Relaxed structures from a DFT study of an O vacancy holding one H in amorphous Ga-Zn oxide (Ga:Zn = 1:2)

They can include metastable forms and reference structures, such as a clean host or a free molecule. Learned potentials proposed many of the starting structures, and made any amorphous part.

A periodic cell (Ga24HO83Zn48, charge +1), relaxed in r2SCAN:
156
Lattice="12.6149 0 0 0 12.6149 0 0 0 12.6149" pbc="T T T"
Ga 1.292 7.235 0.06
Zn 6.255 1.252 0.201
Zn 4.061 5.77 0.363
O 4.586 0.087 0.641
O 11.157 0.534 0.67
Zn 11.892 2.399 0.834
O 0.885 3.492 0.785
O 1.483 0.106 0.926
Zn 6.699 4.053 0.902
O 8.21 0.721 1.028
O 8.531 4.601 0.996
Zn 10.626 6.9 0.979
O 12.397 7.781 0.954
O 9.126 8.115 1.14
O 4.03 9.628 1.079
O 2.515 6.716 1.319
Ga 8.053 11.499 1.477
Ga 3.099 0.405 1.689
O 5.065 4.733 1.695
Zn 4.902 11.022 1.863
Zn 12.464 12.61 1.905
O 6.285 2.331 2.162
O 3.152 2.185 2.311
Zn 3.218 8.473 2.262
Ga 1.464 2.986 2.458
O 6.552 11.47 2.557
O 12.531 2.007 2.703
Ga 4.713 3.134 2.66
Ga 0.075 8.409 2.667
Zn 8.822 5.122 2.821
Ga 9.367 8.789 2.804
O 9.126 10.704 2.796
O 10.332 6.301 2.968
O 1.595 9.326 2.95
Zn 7.876 1.867 3.123
O 3.209 11.832 3.101
Zn 2.143 6.112 3.165
Zn 5.203 5.817 3.347
O 11.138 9.072 3.326
O 3.806 7.107 3.583
O 1.636 4.353 3.657
O 12.454 11.923 3.688
O 7.125 5.775 3.783
O 0.457 6.947 3.835
Zn 10.81 10.942 3.812
O 8.878 3.508 4.048
Zn 1.552 10.93 4.01
O 4.603 4.101 4.201
Zn 7.458 11.627 4.196
O 8.515 0.599 4.33
Zn 12.309 1.097 4.424
Ga 11.429 6.206 4.427
O 8.517 8.412 4.447
H 5.45 0.172 4.848
Zn 4.031 11.943 4.831
Ga 7.235 7.212 4.925
O 11.601 4.393 4.983
Ga 0.792 3.926 5.241
Zn 3.778 8.087 5.237
O 1.077 2.123 5.263
Ga 10.188 3.224 5.367
Zn 7.608 4.355 5.404
O 3.885 10.04 5.435
Zn 0.698 7.975 5.633
O 5.725 7.887 5.72
O 10.972 1.578 5.772
O 0.734 9.924 5.786
O 10.377 10.971 5.771
Zn 9.504 0.189 5.914
O 7.348 10.835 5.907
Ga 4.729 3.709 5.966
O 11.495 7.193 5.985
Zn 8.9 9.634 5.983
O 2.476 12.284 5.975
O 6.436 2.921 6.081
Zn 5.707 9.832 6.094
Zn 5.4 1.059 6.244
O 3.821 2.205 6.378
O 2.382 7.366 6.362
Ga 2.205 1.387 6.527
O 7.491 6.089 6.458
O 1.361 4.617 6.804
O 4.439 5.283 6.822
Zn 2.407 10.515 6.82
Ga 11.915 10.555 6.788
O 9.179 3.712 6.855
Ga 2.706 5.802 7.216
Zn 7.819 2.344 7.392
Zn 5.723 6.605 7.414
Zn 12.039 1.371 7.52
Zn 8.869 6.83 7.462
O 8.523 0.485 7.571
O 8.678 8.74 7.716
O 12.593 12.052 7.66
Zn 7.085 11.61 7.839
O 5.629 0.266 7.917
Zn 11.589 7.323 7.884
O 1.282 1.891 8.049
O 5.783 10.044 8.004
O 11.358 9.354 8.095
O 2.675 9.633 8.47
Zn 10.054 4.118 8.643
Zn 1.087 3.881 8.683
O 10.109 6.212 8.67
O 10.645 1.98 8.769
O 2.613 5.408 9.036
O 5.26 7.658 8.962
Zn 7.081 8.883 9.045
Ga 4.409 9.349 8.95
Ga 9.677 9.849 9.042
O 7.103 2.359 9.15
Ga 9.502 0.598 9.163
O 10.398 11.585 9.167
Ga 5.593 1.307 9.417
O 11.871 4.226 9.38
O 7.968 10.655 9.402
O 0.072 7.27 9.479
Ga 12.19 11.824 9.474
O 4.102 2.337 9.554
Zn 2.38 1.48 9.748
O 5.902 5 9.754
Zn 4.114 4.242 9.969
Zn 1.94 6.894 10.014
Zn 12.055 8.921 10.226
Ga 7.076 3.727 10.345
Zn 2.229 10.272 10.295
Zn 11.866 2.487 10.36
O 8.79 4.437 10.361
Zn 9.364 6.868 10.368
O 1.282 2.948 10.533
Zn 11.935 5.75 10.52
O 12.353 0.637 10.578
Zn 5.995 6.705 10.633
O 7.668 7.767 10.61
O 10.124 8.829 10.573
O 0.339 10.553 10.563
O 2.592 12.342 10.59
O 4.279 10.068 10.68
O 5.957 0.244 10.925
O 8.875 0.61 10.875
Zn 7.556 11.725 10.962
O 2.168 8.261 11.379
Zn 4.312 11.94 11.407
O 0.953 5.751 11.612
O 3.507 4.367 11.819
Zn 1.035 12.558 11.752
Ga 1.743 4.07 11.889
O 10.48 5.967 11.868
O 6.671 2.972 11.963
Zn 4.162 8.698 12.049
Zn 8.561 8.897 12.045
O 10.49 2.808 12.125
Ga 9.495 4.384 12.072
O 5.132 7.113 12.233
Ga 9.632 1.063 12.454
O 7.897 10.637 12.507

A periodic cell (Ga24HO83Zn48, charge +1), relaxed in HSE06:
156
Lattice="12.6149 0 0 0 12.6149 0 0 0 12.6149" pbc="T T T"
Ga 1.291 7.223 0.062
Zn 6.266 1.241 0.193
Zn 4.059 5.761 0.356
O 4.577 0.084 0.642
O 11.13 0.545 0.689
O 0.87 3.488 0.783
O 1.482 0.102 0.917
Zn 11.863 2.411 0.855
Zn 6.701 4.036 0.907
O 12.396 7.771 0.947
O 8.192 0.705 0.995
O 8.527 4.605 0.999
Zn 10.623 6.893 0.989
O 4.078 9.594 1.103
O 9.12 8.106 1.151
O 2.507 6.704 1.319
Ga 8.052 11.499 1.477
Ga 3.09 0.413 1.68
O 5.063 4.726 1.69
Zn 12.464 0.005 1.89
Zn 4.893 11.036 1.86
O 6.284 2.338 2.184
O 3.146 2.19 2.3
Zn 3.213 8.457 2.258
Ga 1.459 2.989 2.447
O 6.558 11.436 2.554
O 12.536 2.008 2.704
Ga 4.706 3.137 2.655
Ga 0.066 8.395 2.656
Zn 8.819 5.133 2.823
Ga 9.359 8.816 2.795
O 9.146 10.716 2.775
O 1.581 9.315 2.921
O 10.358 6.269 2.97
O 3.199 11.841 3.09
Zn 7.859 1.913 3.18
Zn 2.139 6.105 3.167
Zn 5.207 5.811 3.336
O 11.134 9.062 3.312
O 3.804 7.097 3.583
O 1.628 4.344 3.654
O 12.452 11.925 3.671
O 7.125 5.793 3.779
O 0.456 6.95 3.834
Zn 10.82 10.928 3.813
Zn 1.538 10.916 3.969
O 8.885 3.526 4.069
O 4.6 4.098 4.193
Zn 7.418 11.662 4.202
O 8.495 0.61 4.343
Zn 12.315 1.096 4.42
Ga 11.442 6.198 4.431
O 8.517 8.423 4.436
Zn 4.008 11.935 4.825
H 5.443 0.171 4.856
Ga 7.24 7.224 4.913
O 11.61 4.389 4.994
Ga 0.798 3.915 5.239
Zn 3.782 8.077 5.233
O 1.075 2.116 5.276
Ga 10.197 3.23 5.38
Zn 7.627 4.372 5.431
O 3.886 10.033 5.426
Zn 0.701 7.973 5.633
O 5.732 7.889 5.709
O 10.972 1.582 5.763
O 0.731 9.926 5.783
O 10.385 10.974 5.768
Zn 9.506 0.192 5.911
O 7.339 10.839 5.902
Ga 4.734 3.719 5.955
O 11.511 7.173 5.994
Zn 8.893 9.65 5.974
O 2.504 12.297 6.013
O 6.439 2.94 6.081
Zn 5.703 9.828 6.105
Zn 5.391 1.077 6.26
O 3.821 2.225 6.372
O 7.507 6.112 6.447
O 2.384 7.356 6.361
Ga 2.215 1.397 6.535
O 1.373 4.608 6.794
O 4.438 5.286 6.816
Zn 2.411 10.508 6.808
Ga 11.916 10.555 6.79
O 9.186 3.711 6.863
Ga 2.706 5.795 7.214
Zn 7.816 2.347 7.401
Zn 5.721 6.614 7.39
Zn 12.046 1.366 7.513
Zn 8.882 6.853 7.453
O 8.535 0.494 7.571
O 8.685 8.755 7.712
O 12.588 12.047 7.664
Zn 7.09 11.616 7.833
O 5.647 0.281 7.921
Zn 11.584 7.329 7.898
O 1.286 1.892 8.049
O 5.78 10.058 8.008
O 11.36 9.358 8.092
O 2.694 9.626 8.461
Zn 1.087 3.882 8.681
Zn 10.052 4.127 8.659
O 10.099 6.22 8.675
O 10.658 1.97 8.766
O 5.294 7.672 8.944
O 2.608 5.409 9.03
Zn 7.09 8.898 9.046
Ga 4.42 9.348 8.953
Ga 9.681 9.852 9.042
Ga 9.515 0.594 9.156
O 7.097 2.368 9.155
O 10.403 11.582 9.161
Ga 5.601 1.306 9.426
O 11.871 4.224 9.382
O 7.978 10.664 9.395
O 0.06 7.274 9.499
Ga 12.187 11.825 9.473
O 4.108 2.325 9.561
Zn 2.383 1.48 9.753
O 5.896 4.991 9.779
Zn 4.113 4.229 9.985
Zn 1.923 6.885 10.019
Zn 12.05 8.928 10.244
Zn 2.237 10.277 10.269
Zn 11.872 2.475 10.352
Ga 7.073 3.725 10.354
O 8.784 4.428 10.37
Zn 9.373 6.886 10.374
O 1.278 2.943 10.535
Zn 11.932 5.743 10.528
O 12.352 0.625 10.586
Zn 6.004 6.713 10.621
O 7.675 7.774 10.613
O 10.123 8.841 10.573
O 0.348 10.558 10.557
O 2.598 12.336 10.588
O 4.277 10.058 10.679
O 5.963 0.236 10.923
O 8.892 0.607 10.864
Zn 7.575 11.726 10.965
O 2.161 8.249 11.388
Zn 4.319 11.936 11.399
O 0.948 5.742 11.617
Zn 1.037 12.516 11.743
O 3.487 4.354 11.827
Ga 1.728 4.06 11.891
O 10.471 5.964 11.87
O 6.663 2.967 11.965
O 10.473 2.811 12.138
Ga 9.487 4.386 12.076
Zn 4.15 8.696 12.058
Zn 8.544 8.893 12.061
O 5.112 7.101 12.207
Ga 9.623 1.065 12.45
O 7.896 10.635 12.511

A periodic cell (Ga24HO83Zn48, net moment 1 μB), relaxed in r2SCAN:
156
Lattice="12.6149 0 0 0 12.6149 0 0 0 12.6149" pbc="T T T"
Zn 6.213 1.301 0.18
Ga 1.232 7.227 0.167
Zn 4.051 5.811 0.263
O 4.605 12.61 0.633
O 11.206 0.532 0.652
Zn 11.925 2.386 0.85
O 0.899 3.481 0.86
Zn 6.644 4.132 0.852
O 1.489 12.532 0.916
O 8.605 4.505 0.997
Zn 10.564 6.823 1.009
O 8.287 0.777 1.093
O 12.339 7.654 1.096
O 9.131 8.114 1.139
O 4.389 9.299 1.184
O 5.561 5.564 1.34
O 2.507 6.672 1.369
Ga 8.111 11.546 1.565
Ga 3.09 0.281 1.675
Zn 4.987 10.927 1.796
Zn 12.472 12.568 1.918
O 6.292 2.451 2.05
O 3.158 2.04 2.333
Zn 3.288 8.355 2.345
Ga 1.522 2.917 2.499
O 6.579 11.486 2.592
O 12.588 1.924 2.724
O 9.343 10.731 2.657
Zn 8.794 5.106 2.797
Ga 0.075 8.319 2.768
Ga 9.409 8.838 2.775
O 1.627 9.221 2.913
Zn 7.983 1.914 2.954
O 10.321 6.265 3.013
Ga 4.82 2.48 3.147
O 3.284 11.705 3.089
Zn 5.248 5.734 3.177
Zn 2.152 6.031 3.225
O 11.161 9.006 3.441
O 1.643 4.275 3.713
O 3.802 6.978 3.677
O 12.551 11.864 3.7
O 7.164 5.737 3.834
Zn 10.886 10.91 3.832
O 8.922 3.477 4.001
O 4.623 4.062 4.049
O 0.447 6.894 4.002
Zn 1.626 10.819 3.969
H 5.072 1.243 4.202
O 8.266 0.684 4.374
O 8.499 8.49 4.387
Zn 6.874 11.996 4.391
Zn 12.348 1.03 4.452
Ga 11.375 6.169 4.494
Zn 4.099 11.862 4.848
Ga 7.264 7.244 4.874
O 11.607 4.364 5.035
Ga 10.185 3.178 5.344
Ga 0.794 3.903 5.304
Zn 3.787 7.983 5.305
O 1.014 2.089 5.396
Zn 7.678 4.423 5.408
O 3.792 9.951 5.435
O 10.929 1.514 5.718
Zn 0.673 7.95 5.725
O 5.768 7.944 5.678
Zn 9.401 0.178 5.833
O 0.717 9.895 5.792
O 10.375 11.003 5.756
Ga 4.742 3.821 5.878
Zn 8.829 9.735 5.906
O 7.299 10.918 5.922
Zn 5.363 1.119 6.112
O 6.437 3.038 6.054
O 11.257 7.13 6.092
Zn 5.654 9.876 6.1
O 2.61 12.319 6.055
O 3.814 2.328 6.335
O 7.66 6.209 6.438
O 2.351 7.368 6.467
Ga 2.262 1.412 6.595
O 9.191 3.711 6.829
O 1.386 4.63 6.842
O 4.468 5.387 6.754
Zn 2.396 10.514 6.826
Ga 11.899 10.565 6.786
Zn 9.275 7.004 7.122
Ga 2.735 5.805 7.307
Zn 5.866 6.641 7.316
Zn 7.784 2.364 7.352
Zn 12.062 1.391 7.472
O 8.517 0.518 7.555
O 0.006 12.065 7.622
O 8.717 8.82 7.663
O 5.664 0.391 7.817
Zn 7.073 11.662 7.85
Zn 11.73 7.326 8.006
O 5.732 10.169 8.004
O 1.307 1.9 8.101
O 11.415 9.354 8.107
O 2.68 9.645 8.491
Zn 10.076 4.217 8.602
O 10.675 1.999 8.732
Zn 1.12 3.901 8.74
O 10.126 6.281 8.659
O 5.394 7.739 8.823
Zn 7.116 8.899 8.974
Ga 4.425 9.377 8.96
Ga 9.704 9.853 9.023
Ga 9.508 0.638 9.132
O 7.121 2.4 9.138
O 2.652 5.36 9.104
O 10.387 11.607 9.084
Ga 5.604 1.354 9.374
O 11.885 4.264 9.386
O 7.969 10.651 9.418
Ga 12.168 11.859 9.426
O 4.091 2.329 9.584
O 0.234 7.281 9.553
Zn 2.357 1.488 9.811
O 5.89 5.005 9.848
Zn 4.124 4.218 10.09
Zn 11.856 2.512 10.348
O 8.82 4.473 10.349
Zn 2.233 6.889 10.271
Zn 9.296 6.854 10.325
Zn 12.118 8.893 10.328
Zn 2.18 10.318 10.267
Ga 7.111 3.754 10.352
Zn 12.024 5.779 10.549
O 12.347 0.656 10.55
O 1.267 2.958 10.594
Zn 5.889 6.799 10.555
O 10.13 8.833 10.567
O 0.288 10.617 10.56
O 2.572 12.344 10.618
O 7.601 7.773 10.684
O 4.247 10.067 10.702
O 5.968 0.266 10.882
O 8.915 0.608 10.869
Zn 7.576 11.734 10.981
O 4.127 6.998 11.318
Zn 4.326 11.962 11.346
O 1.863 8.469 11.558
O 1.046 5.742 11.671
Zn 0.949 12.468 11.75
O 10.513 5.973 11.852
O 6.749 2.965 11.96
Ga 1.778 4.034 11.968
O 3.561 4.175 11.98
O 10.544 2.801 12.101
Ga 9.539 4.381 12.059
Zn 3.878 8.744 12.085
Zn 8.585 8.947 12.052
Ga 9.667 1.076 12.45
O 7.913 10.695 12.564

A periodic cell (Ga24HO83Zn48, net moment 1 μB), relaxed in HSE06:
156
Lattice="12.6149 0 0 0 12.6149 0 0 0 12.6149" pbc="T T T"
Zn 6.26 1.305 0.189
Zn 4.037 5.832 0.245
Ga 1.17 7.115 0.221
O 4.607 12.606 0.638
O 11.154 0.544 0.693
O 0.901 3.441 0.848
Zn 11.891 2.396 0.873
Zn 6.644 4.145 0.857
O 1.496 12.543 0.888
O 8.607 4.535 1.006
Zn 10.508 6.786 1.042
O 8.253 0.759 1.07
O 12.293 7.562 1.149
O 4.289 9.32 1.124
O 9.104 8.102 1.171
O 5.55 5.58 1.318
O 2.485 6.62 1.387
Ga 8.103 11.531 1.554
Ga 3.09 0.289 1.657
Zn 4.969 10.902 1.772
Zn 12.482 12.58 1.883
O 6.294 2.465 2.064
O 3.157 2.039 2.325
Zn 3.265 8.329 2.314
Ga 1.522 2.911 2.489
O 6.571 11.419 2.577
O 12.59 1.926 2.722
O 9.327 10.725 2.655
Zn 8.78 5.098 2.821
Ga 0.042 8.283 2.783
Ga 9.387 8.839 2.796
O 1.592 9.187 2.882
Zn 7.967 1.92 2.977
Ga 4.814 2.475 3.149
O 10.303 6.249 3.061
O 3.251 11.707 3.062
Zn 5.249 5.732 3.159
Zn 2.151 6.023 3.257
O 11.142 9 3.44
O 1.637 4.259 3.71
O 3.804 6.986 3.663
O 12.533 11.866 3.663
Zn 10.877 10.903 3.822
O 7.149 5.742 3.852
Zn 1.594 10.811 3.873
O 8.917 3.475 4.025
O 4.626 4.059 4.044
O 0.436 6.881 4.026
H 5.055 1.222 4.18
O 8.281 0.664 4.354
Zn 12.337 1.028 4.434
O 8.489 8.491 4.408
Zn 6.933 11.941 4.357
Ga 11.369 6.161 4.526
Zn 4.084 11.878 4.804
Ga 7.267 7.239 4.893
O 11.608 4.357 5.047
Ga 0.791 3.891 5.298
Zn 3.805 7.982 5.295
O 0.999 2.079 5.396
Ga 10.186 3.18 5.356
Zn 7.679 4.423 5.425
O 3.844 9.956 5.387
O 10.925 1.517 5.706
Zn 0.672 7.945 5.736
O 5.774 7.927 5.703
O 10.383 11.012 5.746
Zn 9.401 0.181 5.835
O 0.714 9.897 5.766
Ga 4.747 3.82 5.868
Zn 8.851 9.729 5.94
O 7.314 10.907 5.925
O 6.436 3.036 6.063
O 11.263 7.117 6.119
Zn 5.674 9.863 6.118
O 2.645 12.337 6.057
Zn 5.354 1.126 6.178
O 3.812 2.335 6.317
O 7.674 6.207 6.448
O 2.364 7.359 6.452
Ga 2.263 1.419 6.576
Zn 2.419 10.502 6.725
O 9.2 3.714 6.84
O 1.398 4.627 6.82
O 4.472 5.372 6.764
Ga 11.91 10.579 6.768
Zn 9.296 6.99 7.128
Ga 2.737 5.799 7.297
Zn 5.87 6.625 7.33
Zn 7.793 2.374 7.369
Zn 12.071 1.391 7.456
O 8.526 0.527 7.561
O 0.005 12.072 7.62
O 8.757 8.806 7.691
O 5.683 0.38 7.863
Zn 7.098 11.654 7.854
O 5.771 10.154 8.021
O 1.318 1.911 8.081
Zn 11.705 7.394 8.062
O 11.427 9.381 8.078
O 2.742 9.658 8.394
Zn 10.067 4.235 8.622
O 10.693 1.979 8.724
Zn 1.108 3.917 8.723
O 10.127 6.296 8.69
O 5.421 7.742 8.835
Zn 7.16 8.898 8.987
Ga 4.453 9.36 8.952
Ga 9.526 0.63 9.129
O 7.119 2.435 9.144
O 2.642 5.357 9.09
Ga 9.768 9.832 9.057
O 10.397 11.603 9.091
Ga 5.634 1.363 9.4
O 11.88 4.25 9.381
O 8.017 10.642 9.422
Ga 12.161 11.867 9.422
O 4.14 2.366 9.567
O 0.234 7.268 9.573
Zn 2.404 1.559 9.767
O 5.896 5.046 9.901
Zn 2.246 10.571 10.003
Zn 4.13 4.249 10.085
Zn 11.861 2.497 10.337
Zn 2.177 6.855 10.297
Ga 7.107 3.778 10.362
O 8.822 4.461 10.355
Zn 9.327 6.892 10.357
Zn 12 5.765 10.542
Zn 12.293 8.869 10.537
O 0.388 10.655 10.507
O 12.323 0.641 10.574
O 1.265 2.948 10.578
Zn 5.861 6.846 10.592
O 10.225 8.841 10.607
O 2.626 12.438 10.593
O 7.617 7.79 10.707
O 4.174 10.093 10.664
O 5.994 0.269 10.898
O 8.927 0.612 10.859
Zn 7.608 11.728 10.972
O 4.059 7.052 11.311
Zn 4.356 11.969 11.362
O 1.669 8.403 11.625
O 1.005 5.677 11.683
Zn 0.986 12.467 11.715
O 10.498 5.966 11.862
O 6.759 2.981 11.965
Ga 1.775 3.998 11.962
O 3.548 4.192 11.967
Zn 3.659 8.803 12.041
O 10.523 2.803 12.119
Ga 9.525 4.378 12.063
Zn 8.596 8.944 12.078
Ga 9.651 1.079 12.447
O 7.925 10.691 12.556

A periodic cell (Ga24HO83Zn48, charge -1), relaxed in r2SCAN:
156
Lattice="12.6149 0 0 0 12.6149 0 0 0 12.6149" pbc="T T T"
Zn 6.279 1.33 0.212
Ga 1.231 7.239 0.162
Zn 4.042 5.84 0.275
O 4.597 0 0.668
O 11.156 0.536 0.675
Zn 11.873 2.384 0.847
O 0.811 3.53 0.825
Zn 6.659 4.192 0.831
O 1.474 12.529 0.914
O 8.621 4.571 0.985
Zn 10.579 6.808 1.018
O 8.234 0.765 1.078
O 12.348 7.665 1.109
O 9.142 8.095 1.143
O 4.364 9.339 1.186
O 5.567 5.618 1.333
O 2.501 6.693 1.372
Ga 8.079 11.54 1.625
Ga 3.074 0.31 1.684
Zn 4.984 10.956 1.845
Zn 12.455 12.562 1.904
O 6.308 2.545 2.014
O 3.104 2.124 2.177
Ga 1.476 2.949 2.445
Zn 3.282 8.386 2.359
O 9.388 10.726 2.624
O 12.561 1.937 2.707
O 6.583 11.437 2.68
Zn 8.802 5.1 2.807
Ga 0.089 8.329 2.783
Ga 9.419 8.843 2.769
Zn 7.905 1.936 3.005
O 10.349 6.235 3.007
O 1.629 9.243 2.957
Ga 4.774 2.512 3.065
O 3.261 11.732 3.092
Zn 5.254 5.726 3.182
Zn 2.169 6.035 3.229
O 11.166 8.991 3.456
O 1.607 4.287 3.685
O 3.809 6.988 3.666
O 12.545 11.868 3.69
O 7.171 5.741 3.833
Zn 10.892 10.901 3.843
H 4.914 1.266 3.953
O 8.927 3.479 4.013
O 4.584 4.073 4.033
O 0.458 6.894 4.017
Zn 1.648 10.865 4.014
O 8.231 0.642 4.334
Zn 12.326 1.033 4.433
O 8.526 8.472 4.384
Ga 11.384 6.164 4.499
Zn 6.661 12.133 4.508
Zn 4.16 11.857 4.83
Ga 7.274 7.247 4.874
O 11.607 4.358 5.052
Ga 0.795 3.896 5.29
Zn 3.804 7.976 5.305
O 1.01 2.084 5.372
Ga 10.182 3.167 5.359
Zn 7.688 4.441 5.422
O 3.784 9.92 5.421
O 10.912 1.493 5.712
Zn 0.718 7.941 5.723
O 5.781 7.943 5.68
Zn 9.343 0.139 5.8
Ga 4.766 3.72 5.848
O 0.708 9.87 5.814
O 10.393 10.996 5.763
Zn 8.846 9.72 5.907
O 7.367 10.917 5.945
O 6.478 3.051 6.026
Zn 5.682 9.911 6.044
O 2.522 12.268 5.957
O 11.24 7.116 6.096
Zn 5.28 0.831 6.235
O 3.861 2.218 6.35
O 7.676 6.218 6.442
Ga 2.255 1.365 6.547
O 2.38 7.328 6.471
O 4.493 5.305 6.743
O 9.2 3.703 6.847
O 1.41 4.598 6.831
Zn 2.415 10.491 6.804
Ga 11.902 10.559 6.8
Zn 9.301 6.995 7.114
Zn 7.74 2.342 7.33
Ga 2.775 5.758 7.294
Zn 5.854 6.61 7.302
O 8.513 0.522 7.549
Zn 12.062 1.373 7.457
O 0.002 12.06 7.638
O 8.742 8.803 7.682
Zn 7.088 11.634 7.859
O 5.66 0.332 8.007
Zn 11.748 7.338 7.995
O 5.749 10.128 7.969
O 1.331 1.873 8.078
O 11.423 9.355 8.128
O 2.694 9.649 8.484
Zn 10.087 4.223 8.59
O 10.693 1.982 8.733
Zn 1.129 3.881 8.725
O 10.155 6.289 8.665
O 5.389 7.718 8.813
Zn 7.123 8.876 8.945
Ga 4.44 9.374 8.947
Ga 9.705 9.843 9.041
Ga 9.5 0.64 9.122
O 7.153 2.418 9.15
O 2.663 5.351 9.1
O 10.378 11.603 9.091
O 11.897 4.256 9.379
O 7.965 10.626 9.444
Ga 12.156 11.864 9.439
Ga 5.648 1.374 9.484
O 0.257 7.286 9.536
O 4.126 2.348 9.65
Zn 2.395 1.496 9.788
O 5.892 5.03 9.843
Zn 4.131 4.24 10.113
Zn 2.203 10.348 10.245
Zn 11.859 2.504 10.344
Ga 7.131 3.795 10.335
O 8.837 4.52 10.336
Zn 2.243 6.896 10.26
Zn 9.308 6.857 10.325
Zn 12.14 8.897 10.324
Zn 12.032 5.786 10.525
O 12.344 0.653 10.572
O 1.279 2.952 10.579
Zn 5.89 6.819 10.561
O 10.15 8.831 10.585
O 0.308 10.623 10.553
O 2.604 12.358 10.618
O 7.611 7.773 10.688
O 4.264 10.081 10.69
O 8.911 0.589 10.86
O 6.004 0.289 10.992
Zn 7.582 11.706 11.012
O 4.126 7.021 11.319
Zn 4.347 11.968 11.393
O 1.859 8.48 11.553
O 1.052 5.761 11.654
Zn 0.981 12.48 11.742
O 10.544 5.974 11.849
O 6.787 3.012 11.946
Ga 1.758 4.042 11.958
O 3.541 4.207 11.996
O 10.508 2.793 12.084
Ga 9.546 4.396 12.05
Zn 3.872 8.771 12.087
Zn 8.586 8.947 12.069
Ga 9.626 1.067 12.452
O 7.909 10.683 12.606

A periodic cell (Ga24HO83Zn48, charge -1), relaxed in HSE06:
156
Lattice="12.6149 0 0 0 12.6149 0 0 0 12.6149" pbc="T T T"
Zn 6.314 1.34 0.212
Ga 1.163 7.119 0.22
Zn 4.028 5.858 0.254
O 11.127 0.543 0.697
O 4.598 12.604 0.669
O 0.827 3.488 0.818
Zn 6.667 4.205 0.838
Zn 11.851 2.392 0.865
O 1.485 12.54 0.885
O 8.629 4.613 0.99
Zn 10.511 6.768 1.048
O 8.221 0.751 1.063
O 4.272 9.352 1.125
O 12.295 7.562 1.163
O 9.109 8.086 1.176
O 5.553 5.625 1.313
O 2.48 6.637 1.387
Ga 8.071 11.536 1.624
Ga 3.078 0.309 1.67
Zn 4.981 10.922 1.807
Zn 12.469 12.571 1.872
O 6.315 2.559 2.025
O 3.111 2.111 2.186
Zn 3.262 8.358 2.327
Ga 1.483 2.936 2.441
O 9.379 10.719 2.614
O 12.568 1.933 2.704
O 6.572 11.386 2.665
Zn 8.788 5.096 2.831
Ga 0.053 8.288 2.797
Ga 9.399 8.845 2.79
O 1.591 9.204 2.91
Zn 7.895 1.948 3.035
Ga 4.777 2.513 3.066
O 10.326 6.227 3.062
O 3.226 11.723 3.067
Zn 5.256 5.722 3.167
Zn 2.168 6.024 3.259
O 11.148 8.986 3.457
O 1.605 4.268 3.681
O 3.811 6.992 3.651
O 12.528 11.869 3.656
O 7.16 5.756 3.847
Zn 10.882 10.896 3.831
H 4.939 1.257 3.939
Zn 1.61 10.842 3.914
O 8.927 3.48 4.033
O 4.588 4.068 4.035
O 0.448 6.878 4.035
O 8.237 0.622 4.316
Zn 12.319 1.03 4.418
O 8.515 8.483 4.405
Ga 11.38 6.156 4.532
Zn 6.678 12.102 4.493
Zn 4.141 11.845 4.783
Ga 7.277 7.251 4.892
O 11.61 4.351 5.062
Ga 0.793 3.883 5.281
Zn 3.818 7.963 5.297
O 1.001 2.074 5.37
Ga 10.184 3.169 5.372
Zn 7.702 4.458 5.441
O 3.822 9.909 5.375
O 10.908 1.495 5.697
Zn 0.705 7.93 5.741
O 5.785 7.928 5.703
O 10.4 11.009 5.75
Zn 9.337 0.143 5.801
Ga 4.782 3.713 5.847
O 0.704 9.869 5.781
Zn 8.863 9.723 5.941
O 6.495 3.08 6.035
O 7.376 10.911 5.957
O 2.56 12.288 5.973
O 11.265 7.106 6.126
Zn 5.693 9.9 6.068
Zn 5.238 0.773 6.272
O 3.871 2.216 6.338
Ga 2.261 1.378 6.533
O 7.696 6.229 6.451
O 2.386 7.315 6.457
Zn 2.429 10.476 6.706
O 1.42 4.592 6.808
O 4.496 5.292 6.752
Ga 11.913 10.574 6.777
O 9.215 3.71 6.857
Zn 9.323 6.994 7.129
Zn 7.742 2.354 7.34
Ga 2.775 5.749 7.282
Zn 5.858 6.598 7.311
Zn 12.069 1.372 7.439
O 8.52 0.533 7.555
O 0.004 12.066 7.631
O 8.781 8.799 7.712
Zn 7.114 11.626 7.87
O 5.678 0.319 8.036
O 5.782 10.115 7.993
O 1.339 1.888 8.057
Zn 11.723 7.413 8.06
O 11.437 9.388 8.099
O 2.749 9.655 8.39
Zn 10.075 4.244 8.608
O 10.711 1.962 8.724
Zn 1.115 3.898 8.708
O 10.157 6.31 8.7
O 5.415 7.719 8.825
Ga 4.463 9.352 8.94
Zn 7.164 8.882 8.964
Ga 9.517 0.635 9.118
O 7.141 2.45 9.149
O 2.653 5.342 9.084
Ga 9.771 9.828 9.078
O 10.389 11.603 9.1
O 11.889 4.244 9.37
Ga 12.153 11.871 9.43
Ga 5.668 1.382 9.491
O 8.013 10.622 9.457
O 4.166 2.382 9.627
O 0.263 7.276 9.561
Zn 2.431 1.565 9.744
O 5.897 5.067 9.906
Zn 2.269 10.607 9.976
Zn 4.135 4.266 10.103
Zn 11.864 2.49 10.328
Ga 7.127 3.812 10.344
O 8.839 4.5 10.337
Zn 2.187 6.856 10.287
Zn 9.342 6.908 10.364
Zn 12.008 5.773 10.515
Zn 12.325 8.873 10.548
O 0.411 10.666 10.499
O 12.33 0.641 10.585
O 1.275 2.945 10.564
Zn 5.859 6.865 10.595
O 10.247 8.844 10.626
O 2.654 12.452 10.593
O 7.623 7.794 10.715
O 4.189 10.103 10.654
O 8.923 0.6 10.852
O 6.022 0.298 10.995
Zn 7.611 11.712 11.009
O 4.048 7.074 11.307
Zn 4.374 11.975 11.399
O 1.653 8.417 11.632
O 1.013 5.694 11.664
Zn 1.011 12.473 11.707
O 10.526 5.968 11.854
O 6.81 3.026 11.955
Ga 1.761 4.004 11.952
O 3.532 4.218 11.982
Ga 9.532 4.391 12.049
Zn 3.646 8.83 12.041
O 10.492 2.797 12.106
Zn 8.58 8.95 12.103
Ga 9.62 1.069 12.451
O 7.906 10.687 12.606
